Relaxed structures from a DFT study of these cases:
- a C vacancy near the interface of SiO2 on the polar faces of 4H-SiC
- a C vacancy with 4 N in place of 4 Si beside it near the interface of SiO2 on the polar faces of 4H-SiC

They can include metastable forms and reference structures, such as a clean host or a free molecule. Learned potentials proposed many of the starting structures, and made any amorphous part.

A periodic cell (C90H8N4O63Si116, charge -1, net moment 1 μB), relaxed in r2SCAN:
281
Lattice="11.0972 0 0 -0.4268 11.089 0 -0.8096 0.6209 25.9901" pbc="T T T"
C 4.033 4.67 0.493
C 4.91 1.664 0.635
C 3.142 7.666 0.622
C 7.928 1.077 0.741
C 1.852 2.418 0.746
C 0.941 5.336 0.723
C 6.129 6.9 0.7
C 8.247 9.066 0.706
C 10.82 0.15 0.764
C 9.976 3.086 0.781
C 7.001 3.926 0.777
C 9.154 6.104 0.811
C 0.154 8.33 0.802
C 5.275 9.853 0.782
C 2.289 10.601 0.752
Si 3.595 2.931 1.215
Si 2.724 5.892 1.162
Si 5.707 5.167 1.293
Si 4.849 8.124 1.335
Si 1.868 8.86 1.341
Si 7.003 10.357 1.278
Si 1.428 0.7 1.379
Si 6.564 2.212 1.352
Si 0.569 3.613 1.378
Si 8.704 4.354 1.391
Si -0.255 6.624 1.432
Si 7.824 7.359 1.356
Si 9.953 9.539 1.385
Si 4.006 11.081 1.362
Si 9.6 1.4 1.499
C 3.582 2.941 3.139
C 2.719 5.89 3.111
C 6.557 2.191 3.238
C 5.694 5.153 3.191
C 7.844 7.359 3.238
C 4.85 8.116 3.218
C 1.878 8.851 3.228
C 7.003 10.35 3.198
C 4.004 11.08 3.241
C 1.434 0.711 3.26
C 9.563 1.422 3.334
C 0.576 3.644 3.251
C 8.699 4.393 3.261
C -0.254 6.614 3.283
C 9.968 9.563 3.266
Si 5.264 3.428 3.833
Si 2.298 4.173 3.797
Si 4.417 6.386 3.825
Si 1.465 7.119 3.848
Si 6.142 0.466 3.868
Si 3.151 1.228 3.851
Si 0.167 1.933 3.929
Si 8.261 2.668 3.899
Si 10.408 4.886 3.889
Si 7.405 5.633 3.858
Si 9.551 7.845 3.897
Si 6.562 8.613 3.854
Si 3.58 9.352 3.872
Si 0.589 10.067 3.887
Si 8.69 10.788 3.921
C 5.251 3.426 5.73
C 2.29 4.183 5.686
C 7.408 5.631 5.746
C 4.425 6.394 5.728
C 1.464 7.132 5.739
C 6.145 0.456 5.761
C 3.149 1.238 5.753
C 0.146 1.932 5.806
C 8.249 2.663 5.781
C 10.399 4.896 5.761
C 9.555 7.849 5.777
C 6.566 8.608 5.756
C 3.591 9.36 5.767
C 0.597 10.073 5.778
C 8.686 10.787 5.806
Si 1.452 0.715 6.401
Si 9.518 1.422 6.439
Si 6.52 2.186 6.365
Si 3.545 2.966 6.367
Si 0.594 3.676 6.367
Si 8.691 4.391 6.379
Si 5.694 5.146 6.354
Si 2.725 5.893 6.364
Si -0.242 6.624 6.377
Si 7.838 7.36 6.382
Si 4.865 8.118 6.401
Si 1.896 8.853 6.401
Si 9.989 9.57 6.424
Si 4.009 11.098 6.388
Si 6.984 10.313 6.459
N 3.429 3.073 8.115
C 0.6 3.669 8.23
C 8.686 4.346 8.247
C 5.681 5.088 8.228
C 2.732 5.887 8.244
C -0.223 6.63 8.245
C 1.504 0.738 8.278
C 9.497 1.399 8.32
C 6.415 2.066 8.272
C 7.843 7.341 8.253
C 4.883 8.106 8.296
C 1.952 8.88 8.286
C 10.016 9.571 8.303
C 4.146 11.192 8.311
C 7.001 10.277 8.377
Si 1.933 2.487 8.842
Si 3.967 4.589 8.833
Si 9.149 6.131 8.838
Si -0.244 0.224 8.934
C 5.519 1.086 8.889
Si 10.016 3.112 8.855
Si 6.946 3.842 8.866
Si 1.034 5.381 8.895
Si 6.14 6.827 8.916
Si 3.192 7.587 8.918
Si 0.227 8.358 8.937
Si 8.299 9.056 8.943
Si 2.376 10.621 8.946
Si 7.728 0.917 9.122
Si 5.29 9.83 9.066
N 7.078 4.054 10.56
C 2.106 2.535 10.744
C 10.094 3.121 10.702
C 3.95 4.399 10.734
C 9.195 6.143 10.678
N 2.165 10.535 10.674
C 1.062 5.363 10.793
C 6.141 6.761 10.805
C 3.218 7.519 10.798
C 0.276 8.341 10.809
C 8.293 9.057 10.825
C -0.613 11.334 10.812
N 3.522 2.981 11.041
C 5.243 9.809 11.003
C 7.885 1.027 11.07
Si 8.744 4.372 11.073
Si 5.769 4.94 11.347
Si 1.593 0.73 11.365
Si 0.673 3.644 11.432
Si 2.777 5.78 11.429
Si -0.21 6.606 11.386
Si 7.878 7.276 11.405
Si 10.063 9.56 11.402
Si 9.662 1.478 11.513
Si 4.875 7.989 11.523
Si 2.103 8.895 11.459
Si 6.997 10.296 11.534
C 4.11 10.073 11.946
C 6.804 1.401 12.023
C 8.786 4.3 12.79
C 1.572 0.612 13.212
C 5.869 4.928 13.217
C 4.113 10.791 13.243
C 6.813 2.091 13.291
C 2.834 5.762 13.332
C -0.233 6.504 13.28
C 7.937 7.206 13.296
C 1.907 8.737 13.312
C 10.051 9.524 13.262
C 0.641 3.579 13.37
C 7.087 10.173 13.387
C 9.687 1.418 13.475
C 4.964 7.921 13.457
Si 6.202 0.338 13.826
C 3.651 2.809 13.8
Si 10.271 4.763 13.801
Si 7.682 5.367 13.779
Si 9.641 7.77 13.839
Si 3.266 1.044 13.914
Si 8.48 2.865 13.896
Si 5.391 3.253 13.943
Si 4.604 6.152 13.895
Si 1.477 6.997 13.878
Si 0.655 9.984 13.864
Si 0.346 1.829 13.975
Si 6.704 8.433 14.006
Si 8.785 10.734 13.955
Si 2.344 4.073 14.059
Si 3.58 9.08 14.057
C 8.832 4.401 15.118
H 1.347 7.068 15.331
O 6.037 0.405 15.472
O 3.099 0.64 15.528
O 4.838 5.989 15.522
O 9.594 7.902 15.473
O 0.623 10.128 15.514
O 0.627 1.617 15.632
O 5.821 3.522 15.555
O 1.907 4.483 15.641
O 7.045 8.483 15.642
O 8.778 10.477 15.59
O 3.362 8.81 15.68
Si 8.548 8.958 16.136
Si 1.637 0.409 16.181
H 8.835 4.447 16.203
Si 5.27 4.736 16.466
Si 6.224 0.691 17.038
H 10.488 1.711 17.087
Si 2.455 5.002 17.063
O 2.547 6.613 17.146
Si 3.121 8.124 17.135
O 7.49 1.679 17.247
O 3.92 4.327 17.275
O 6.277 5.204 17.644
O 4.918 1.427 17.688
O 8.845 8.913 17.704
O 4.576 8.095 17.825
O 6.059 10.348 17.781
O 1.309 11.404 17.794
O 10.06 1.486 17.925
O 2.099 8.972 18.076
Si 8.626 2.08 18.321
O 1.58 4.479 18.33
O 8.717 3.705 18.468
Si 5.629 9.016 18.603
O 8.984 6.411 18.66
Si 8.453 7.926 18.913
Si 1.527 10.233 18.915
O 6.845 8.03 19.008
Si 4.599 2.147 19.106
Si 5.899 4.975 19.23
O 3.038 2.512 19.323
O 5.517 3.419 19.414
Si 8.715 5.006 19.434
O 0.105 9.986 19.641
O 8.178 1.395 19.726
Si 1.927 3.623 19.663
H 4.837 5.86 19.704
O 4.959 9.5 19.984
O 7.25 5.182 20.106
O 2.569 10.57 20.136
O 5.037 1.081 20.232
O 0.566 2.92 20.202
O 9.118 8.497 20.261
O 9.818 4.788 20.592
Si 4.117 10.696 20.638
Si -0.978 9.647 20.789
O 2.442 4.598 20.891
Si 8.668 1.113 21.233
Si -0.502 3.536 21.266
O 9.235 10.918 21.269
O 9.537 2.407 21.702
O 1.042 6.663 21.75
O -0.201 9.018 22.069
O 7.348 0.906 22.177
Si 1.638 5.207 22.166
O 4.53 10.637 22.208
O 0.394 4.179 22.481
Si 0.201 7.622 22.748
Si 5.613 11.524 23.041
O 9.954 6.807 23.194
O 2.507 5.48 23.508
O 5.188 1.578 23.78
O 1.148 7.905 24.039
O 8.79 4.495 24.1
O 4.15 3.731 24.237
O 9.717 2.069 24.32
O 5.05 6.038 24.302
O 3.918 8.237 24.271
O 6.655 8.286 24.284
O 2.335 10.147 24.323
O 8.691 10.407 24.339
O 6.146 10.696 24.312
O -0.029 11.302 24.329
O 2.61 1.623 24.359
Si 9.56 5.906 24.47
Si 3.666 5.197 24.605
Si 4.075 2.225 24.735
Si 5.295 7.556 24.823
Si 2.417 8.596 24.764
Si 7.295 9.708 24.844
Si 1.472 11.365 24.9
Si 9.602 11.668 24.891
Si 8.752 3.159 25.048
O 7.395 2.184 25.328
O -0.126 5.69 25.284
O 8.524 6.803 25.35
H 0.952 3.045 25.642
H 6.221 4.531 25.673
H -0.68 8.91 25.697
H 4.438 10.487 25.68

A periodic cell (C90H8N4O63Si116, charge -4), relaxed in r2SCAN:
281
Lattice="11.0972 0 0 -0.4268 11.089 0 -0.8096 0.6209 25.9901" pbc="T T T"
C 4.035 4.67 0.493
C 4.915 1.664 0.635
C 3.143 7.668 0.622
C 7.93 1.082 0.741
C 1.858 2.421 0.745
C 0.945 5.337 0.724
C 6.132 6.9 0.698
C 8.249 9.069 0.702
C 10.824 0.15 0.761
C 9.979 3.091 0.773
C 7 3.929 0.776
C 9.155 6.105 0.808
C 0.157 8.331 0.798
C 5.278 9.854 0.783
C 2.292 10.605 0.754
Si 3.6 2.931 1.231
Si 2.73 5.894 1.176
Si 5.707 5.167 1.309
Si 4.852 8.124 1.348
Si 7.006 10.36 1.296
Si 1.431 0.706 1.392
Si 6.567 2.214 1.367
Si 0.573 3.611 1.386
Si 8.705 4.355 1.395
Si -0.254 6.626 1.437
Si 7.827 7.362 1.363
Si 1.87 8.862 1.35
Si 9.955 9.541 1.393
Si 4.01 11.082 1.375
Si 9.604 1.403 1.505
C 3.586 2.94 3.143
C 2.722 5.89 3.109
C 6.559 2.189 3.239
C 0.577 3.646 3.246
C 5.696 5.151 3.193
C 7.846 7.359 3.234
C 4.85 8.117 3.216
C 1.881 8.852 3.226
C 7.006 10.348 3.201
C 4.008 11.081 3.242
C 1.439 0.711 3.261
C 9.564 1.426 3.328
C 8.701 4.392 3.255
C -0.253 6.615 3.278
C 9.97 9.565 3.263
Si 2.298 4.173 3.808
Si 4.42 6.387 3.834
Si 6.145 0.466 3.889
Si 3.158 1.224 3.873
Si 0.168 1.934 3.933
Si 8.264 2.667 3.914
Si 5.271 3.423 3.854
Si 10.41 4.887 3.895
Si 7.408 5.632 3.867
Si 1.466 7.119 3.856
Si 9.553 7.846 3.904
Si 6.561 8.611 3.862
Si 3.584 9.353 3.889
Si 0.592 10.067 3.897
Si 8.694 10.793 3.926
C 5.262 3.413 5.738
C 2.294 4.181 5.681
C 7.412 5.629 5.74
C 4.426 6.39 5.725
C 1.463 7.131 5.733
C 6.567 8.6 5.748
C 6.153 0.448 5.768
C 3.162 1.23 5.762
C 0.151 1.934 5.798
C 8.257 2.664 5.779
C 10.401 4.899 5.756
C 9.556 7.849 5.774
C 3.593 9.356 5.771
C 0.599 10.071 5.773
C 8.695 10.788 5.797
Si 1.457 0.718 6.406
Si 6.538 2.167 6.421
Si 3.551 2.962 6.384
Si 0.597 3.677 6.373
Si 8.693 4.388 6.388
Si 5.696 5.138 6.364
Si 2.724 5.89 6.372
Si -0.24 6.624 6.384
Si 7.838 7.358 6.389
Si 4.867 8.116 6.42
Si 1.899 8.852 6.412
Si 9.991 9.572 6.432
Si 4.028 11.088 6.446
Si 9.521 1.422 6.457
Si 6.995 10.304 6.462
N 3.416 3.086 8.113
C 0.595 3.676 8.225
C 8.688 4.352 8.246
C 5.681 5.102 8.223
C 2.728 5.892 8.24
C -0.223 6.633 8.245
C 1.486 0.744 8.267
C 9.497 1.397 8.321
C 6.445 2.09 8.282
C 7.845 7.334 8.25
C 4.888 8.107 8.302
C 1.948 8.876 8.284
C 10.022 9.572 8.301
C 7.017 10.257 8.339
C 4.13 11.169 8.335
Si 3.971 4.592 8.843
Si 9.15 6.126 8.838
Si -0.251 0.238 8.929
Si 1.928 2.485 8.85
Si 10.009 3.103 8.853
Si 6.93 3.838 8.855
Si 1.035 5.381 8.893
Si 6.132 6.826 8.914
Si 3.199 7.593 8.921
Si 0.234 8.362 8.944
Si 8.299 9.055 8.932
Si 2.366 10.64 8.926
C 5.51 1.097 9.031
Si 5.297 9.891 9.048
Si 7.621 0.898 9.114
N 7.07 4.057 10.555
N 2.106 10.558 10.64
C 2.094 2.542 10.735
C 10.076 3.119 10.699
C 3.942 4.398 10.729
C 9.201 6.135 10.677
C 1.064 5.359 10.792
C 6.147 6.747 10.802
C 3.228 7.523 10.8
C 0.286 8.343 10.813
C 8.296 9.043 10.814
C -0.631 11.338 10.809
N 3.503 2.987 11.032
C 5.246 9.783 11.009
C 7.865 0.988 11.074
Si 8.731 4.366 11.063
Si 5.749 4.93 11.338
Si 1.575 0.756 11.352
Si 0.667 3.63 11.424
Si 2.791 5.778 11.424
Si -0.2 6.61 11.375
Si 7.881 7.271 11.389
Si 10.065 9.556 11.386
Si 9.629 1.466 11.491
Si 4.899 7.986 11.51
Si 2.182 8.952 11.468
Si 6.993 10.287 11.534
C 4.075 10.079 11.921
C 6.772 1.345 12.049
C 8.78 4.299 12.784
C 1.57 0.619 13.215
C 5.859 4.932 13.223
C 4.098 10.796 13.25
C 6.792 2.097 13.324
C 2.827 5.762 13.34
C -0.232 6.503 13.277
C 7.939 7.202 13.292
C 1.917 8.743 13.319
C 10.052 9.522 13.257
C 0.637 3.582 13.378
C 7.097 10.153 13.394
C 9.676 1.418 13.468
C 4.97 7.919 13.458
Si 6.206 0.34 13.763
Si 10.267 4.76 13.79
Si 7.674 5.364 13.768
Si 9.642 7.768 13.824
Si 0.657 9.985 13.85
Si 3.274 1.05 13.924
C 3.653 2.813 13.921
Si 8.458 2.857 13.879
Si 4.597 6.155 13.884
Si 1.48 7.003 13.868
Si 8.779 10.732 13.94
Si 0.335 1.829 13.959
Si 5.391 3.254 13.96
Si 6.705 8.429 13.997
Si 3.598 9.099 14.044
Si 2.347 4.068 14.062
C 8.823 4.398 15.108
H 1.344 7.081 15.325
O 6.024 0.371 15.458
O 3.086 0.603 15.543
O 4.81 5.999 15.531
O 9.597 7.897 15.468
O 0.601 10.114 15.514
O 0.602 1.607 15.637
O 5.854 3.547 15.585
O 8.781 10.477 15.591
O 1.884 4.5 15.657
O 7.045 8.47 15.651
O 3.375 8.807 15.687
Si 8.549 8.955 16.114
Si 1.617 0.398 16.162
H 8.825 4.446 16.194
Si 5.264 4.752 16.461
Si 6.206 0.682 17
H 10.469 1.677 17.041
Si 2.452 5.009 17.059
Si 3.121 8.124 17.122
O 2.538 6.619 17.184
O 7.472 1.67 17.25
O 3.92 4.341 17.297
O 4.909 1.429 17.678
O 6.258 5.236 17.66
O 8.844 8.909 17.694
O 4.568 8.088 17.845
O 6.043 10.358 17.798
O 1.282 11.403 17.791
O 10.058 1.513 17.905
O 2.107 8.974 18.085
Si 8.614 2.075 18.302
O 1.581 4.487 18.342
O 8.689 3.7 18.481
Si 5.621 9.021 18.6
O 8.97 6.408 18.667
Si 8.446 7.93 18.898
Si 1.526 10.239 18.9
O 6.841 8.042 19.02
Si 4.598 2.149 19.088
Si 5.881 4.982 19.231
O 3.038 2.509 19.331
O 5.512 3.422 19.417
Si 8.693 5.004 19.436
O 0.11 9.985 19.648
O 8.191 1.385 19.717
Si 1.929 3.624 19.661
H 4.822 5.854 19.736
O 4.953 9.498 19.992
O 7.232 5.186 20.116
O 2.566 10.585 20.13
O 5.04 1.085 20.22
O 0.566 2.922 20.204
O 9.12 8.493 20.251
O 9.803 4.784 20.592
Si 4.114 10.704 20.629
Si -0.977 9.64 20.785
O 2.443 4.588 20.901
Si 8.668 1.107 21.225
Si -0.508 3.536 21.262
O 9.234 10.91 21.268
O 9.538 2.4 21.695
O 1.041 6.655 21.749
O -0.204 9.009 22.065
O 7.343 0.91 22.164
Si 1.639 5.202 22.174
O 4.524 10.652 22.201
O 0.388 4.178 22.477
Si 0.203 7.617 22.753
Si 5.609 11.532 23.04
O 9.955 6.803 23.191
O 2.504 5.473 23.512
O 5.187 1.588 23.773
O 1.158 7.906 24.03
O 8.803 4.49 24.084
O 4.148 3.732 24.23
O 9.715 2.067 24.314
O 5.04 6.045 24.291
O 3.918 8.245 24.267
O 6.648 8.293 24.276
O 2.327 10.148 24.316
O 8.688 10.414 24.33
O 6.149 10.698 24.298
O -0.027 11.307 24.325
O 2.615 1.619 24.352
Si 9.561 5.903 24.475
Si 3.665 5.195 24.621
Si 4.077 2.229 24.747
Si 5.293 7.559 24.832
Si 2.419 8.601 24.777
Si 7.294 9.713 24.851
Si 1.473 11.367 24.911
Si 9.604 11.67 24.9
Si 8.754 3.161 25.052
O 7.393 2.193 25.318
O -0.12 5.702 25.277
O 8.517 6.797 25.339
H 0.96 3.049 25.641
H 6.221 4.53 25.673
H -0.677 8.913 25.693
H 4.439 10.49 25.681

A periodic cell (C90H8N4O63Si116), relaxed in r2SCAN:
281
Lattice="11.0972 0 0 -0.4268 11.089 0 -0.8096 0.6209 25.9901" pbc="T T T"
C 4.04 4.66 0.523
C 3.149 7.652 0.649
C 4.916 1.657 0.662
C 6.137 6.891 0.724
C 8.258 9.054 0.722
C 10.829 0.139 0.786
C 7.939 1.072 0.756
C 1.863 2.409 0.781
C 9.991 3.08 0.809
C 7.01 3.92 0.803
C 0.953 5.328 0.753
C 9.165 6.095 0.834
C 0.163 8.316 0.827
C 5.282 9.843 0.803
C 2.295 10.59 0.78
Si 2.734 5.879 1.196
Si 3.605 2.922 1.251
Si 5.714 5.158 1.319
Si 7.013 10.348 1.285
Si 1.436 0.69 1.404
Si 6.572 2.204 1.371
Si 0.584 3.606 1.411
Si 8.715 4.346 1.413
Si 7.833 7.348 1.374
Si 4.856 8.113 1.356
Si 1.876 8.847 1.367
Si 9.963 9.527 1.401
Si 4.011 11.071 1.384
Si 9.61 1.392 1.516
Si -0.245 6.612 1.46
C 3.592 2.926 3.184
C 5.697 5.14 3.222
C 2.727 5.87 3.154
C 4.855 8.103 3.241
C 7.013 10.335 3.203
C 1.44 0.699 3.286
C 6.564 2.179 3.259
C 0.593 3.634 3.291
C 8.708 4.382 3.288
C -0.245 6.598 3.314
C 7.85 7.344 3.258
C 1.883 8.836 3.258
C 9.976 9.548 3.284
C 4.008 11.068 3.265
C 9.572 1.412 3.353
Si 6.152 0.449 3.872
Si 3.154 1.212 3.884
Si 8.267 2.654 3.915
Si 5.275 3.415 3.869
Si 2.316 4.151 3.859
Si 10.418 4.869 3.917
Si 7.408 5.619 3.879
Si 4.421 6.376 3.854
Si 1.474 7.101 3.877
Si 9.556 7.83 3.911
Si 6.567 8.6 3.861
Si 3.586 9.34 3.893
Si 0.595 10.057 3.906
Si 8.698 10.775 3.924
Si 0.176 1.921 3.953
C 6.163 0.425 5.752
C 3.138 1.206 5.791
C 0.152 1.921 5.835
C 8.25 2.644 5.795
C 5.274 3.416 5.775
C 2.329 4.138 5.77
C 10.409 4.873 5.797
C 7.404 5.616 5.774
C 4.424 6.389 5.766
C 1.469 7.107 5.776
C 9.555 7.832 5.793
C 6.568 8.592 5.767
C 3.593 9.353 5.787
C 0.597 10.062 5.805
C 8.694 10.773 5.81
Si 1.448 0.706 6.432
Si 9.52 1.412 6.429
Si 6.512 2.149 6.394
Si 0.615 3.654 6.409
Si 8.687 4.37 6.387
Si 5.683 5.14 6.382
Si 2.733 5.866 6.41
Si -0.245 6.605 6.388
Si 7.835 7.346 6.385
Si 4.862 8.122 6.413
Si 1.898 8.841 6.41
Si 9.987 9.556 6.422
Si 6.99 10.299 6.44
Si 4.022 11.107 6.412
Si 3.62 2.879 6.472
C 5.108 1.429 8.06
N 3.413 3.068 8.245
C 1.473 0.751 8.333
C 9.493 1.398 8.317
C 6.432 2.036 8.331
C 0.592 3.656 8.293
C 8.658 4.335 8.261
C 5.633 5.107 8.272
C 2.724 5.888 8.317
C -0.248 6.613 8.262
C 7.824 7.338 8.261
C 4.87 8.138 8.327
C 1.923 8.873 8.3
C 9.997 9.564 8.306
C 6.997 10.292 8.356
C 4.119 11.171 8.359
Si 6.896 3.853 8.842
Si 9.121 6.116 8.841
Si -0.274 0.214 8.938
Si 9.987 3.107 8.867
Si 3.936 4.584 8.941
Si 1.011 5.38 8.924
Si 6.117 6.852 8.917
Si 3.179 7.614 8.936
Si 0.193 8.339 8.917
Si 8.286 9.047 8.938
Si 2.334 10.616 8.949
Si 1.921 2.487 8.951
Si 7.779 0.909 9.066
Si 5.31 9.867 9.069
N 7.006 4.067 10.55
C 10.003 3.079 10.718
C 9.154 6.102 10.687
N 2.103 10.492 10.69
C 1.027 5.352 10.825
C 6.108 6.832 10.805
C 3.193 7.609 10.83
C 0.202 8.291 10.802
C 8.344 8.978 10.829
C -0.706 11.314 10.819
C 2.042 2.516 10.887
C 3.918 4.446 10.881
C 7.734 0.858 11.018
C 5.357 9.901 11.014
Si 8.673 4.348 11.058
Si 5.741 5.015 11.332
Si 1.51 0.69 11.357
Si -0.272 6.561 11.405
Si 7.867 7.247 11.418
Si 1.897 8.851 11.374
Si 10.043 9.536 11.421
Si 9.511 1.426 11.511
N 3.361 3.103 11.543
Si 0.578 3.628 11.452
Si 2.74 5.851 11.452
Si 4.889 8.109 11.52
Si 7.128 10.157 11.566
C 6.452 1.113 11.917
C 5.035 11.157 11.92
C 8.688 4.272 12.778
C 3.514 2.941 13.119
C 1.513 0.637 13.188
C 5.822 4.99 13.182
C 1.926 8.805 13.242
C 6.586 1.959 13.255
C 2.781 5.851 13.344
C -0.283 6.492 13.308
C 7.911 7.194 13.321
C 10.064 9.515 13.292
C 4.196 10.978 13.265
C 0.542 3.601 13.385
C 4.958 7.992 13.44
C 9.606 1.399 13.466
C 7.119 10.156 13.452
Si 3.238 1.126 13.723
Si 5.313 3.284 13.709
Si 8.318 2.784 13.799
Si 10.153 4.731 13.818
Si 7.609 5.356 13.78
Si 4.567 6.219 13.883
Si 1.436 7.075 13.872
Si 9.614 7.766 13.873
Si 0.673 10.024 13.857
Si 0.268 1.846 13.963
Si 2.225 4.184 13.981
Si 6.707 8.437 14.049
Si 3.617 9.197 13.968
Si 8.796 10.714 13.999
Si 5.826 11.395 14.091
C 8.646 4.298 15.104
H 1.292 7.211 15.319
O 3.082 1.054 15.387
O 5.372 3.41 15.372
O 4.862 6.007 15.493
O 9.58 7.897 15.505
O 0.789 10.219 15.491
O 0.546 1.649 15.614
O 1.989 4.462 15.611
O 3.379 8.97 15.603
O 8.82 10.473 15.632
O 7.039 8.485 15.684
O 5.677 11.403 15.69
Si 1.696 0.559 16.129
H 8.626 4.316 16.191
Si 8.543 8.96 16.18
Si 5.192 4.678 16.378
Si 2.453 5.09 17.046
O 2.583 6.706 17.023
H 10.445 1.646 17.079
Si 3.147 8.237 17.058
Si 6.258 0.723 17.228
O 7.461 1.796 17.341
O 3.897 4.409 17.309
O 6.328 4.972 17.491
O 4.607 8.223 17.741
O 8.826 8.931 17.741
O 1.401 11.488 17.734
O 4.891 1.431 17.762
O 10.041 1.438 17.932
O 2.111 9.042 18.016
O 6.157 10.423 18.005
O 1.566 4.593 18.309
Si 8.664 2.125 18.377
O 8.848 3.743 18.488
O 9.009 6.452 18.692
Si 5.631 9.04 18.675
Si 1.532 10.298 18.873
Si 8.445 7.952 18.961
Si 5.903 4.943 19.1
O 6.83 8.023 19.055
Si 4.535 2.168 19.169
O 2.973 2.563 19.308
H 4.879 5.928 19.432
O 5.448 3.443 19.459
Si 8.737 5.041 19.454
Si 1.892 3.709 19.648
O 0.097 10.045 19.581
O 8.196 1.466 19.78
O 7.224 5.18 20.004
O 4.877 9.466 20.028
O 2.543 10.603 20.125
O 0.512 3.034 20.167
O 4.978 1.102 20.292
O 9.118 8.553 20.285
O 9.757 4.851 20.686
Si 4.079 10.701 20.679
Si -0.948 9.696 20.778
O 2.44 4.652 20.879
Si 8.689 1.148 21.281
Si -0.517 3.596 21.304
O 9.276 10.967 21.277
O 9.556 2.441 21.751
O 1.05 6.692 21.761
O -0.157 9.048 22.039
O 7.359 0.908 22.203
Si 1.656 5.244 22.18
O 4.528 10.641 22.237
O 0.419 4.209 22.498
Si 0.21 7.656 22.756
Si 5.62 11.527 23.07
O 9.968 6.84 23.22
O 2.53 5.507 23.517
O 5.198 1.579 23.812
O 8.826 4.499 24.121
O 1.15 7.93 24.051
O 9.738 2.065 24.347
O 4.132 3.724 24.254
O 5.065 6.023 24.333
O 3.925 8.22 24.295
O 6.663 8.275 24.303
O 6.155 10.687 24.331
O 2.612 1.614 24.385
O 2.363 10.146 24.358
O 8.699 10.403 24.355
O -0.018 11.281 24.353
Si 9.584 5.919 24.49
Si 3.673 5.195 24.628
Si 4.075 2.221 24.761
Si 5.306 7.544 24.846
Si 2.428 8.591 24.789
Si 7.306 9.698 24.86
Si 1.481 11.354 24.927
Si 9.614 11.659 24.913
Si 8.775 3.161 25.07
O 7.413 2.187 25.346
O -0.105 5.698 25.31
O 8.54 6.802 25.375
H 0.967 3.041 25.676
H 6.23 4.529 25.699
H -0.667 8.89 25.722
H 4.435 10.475 25.701
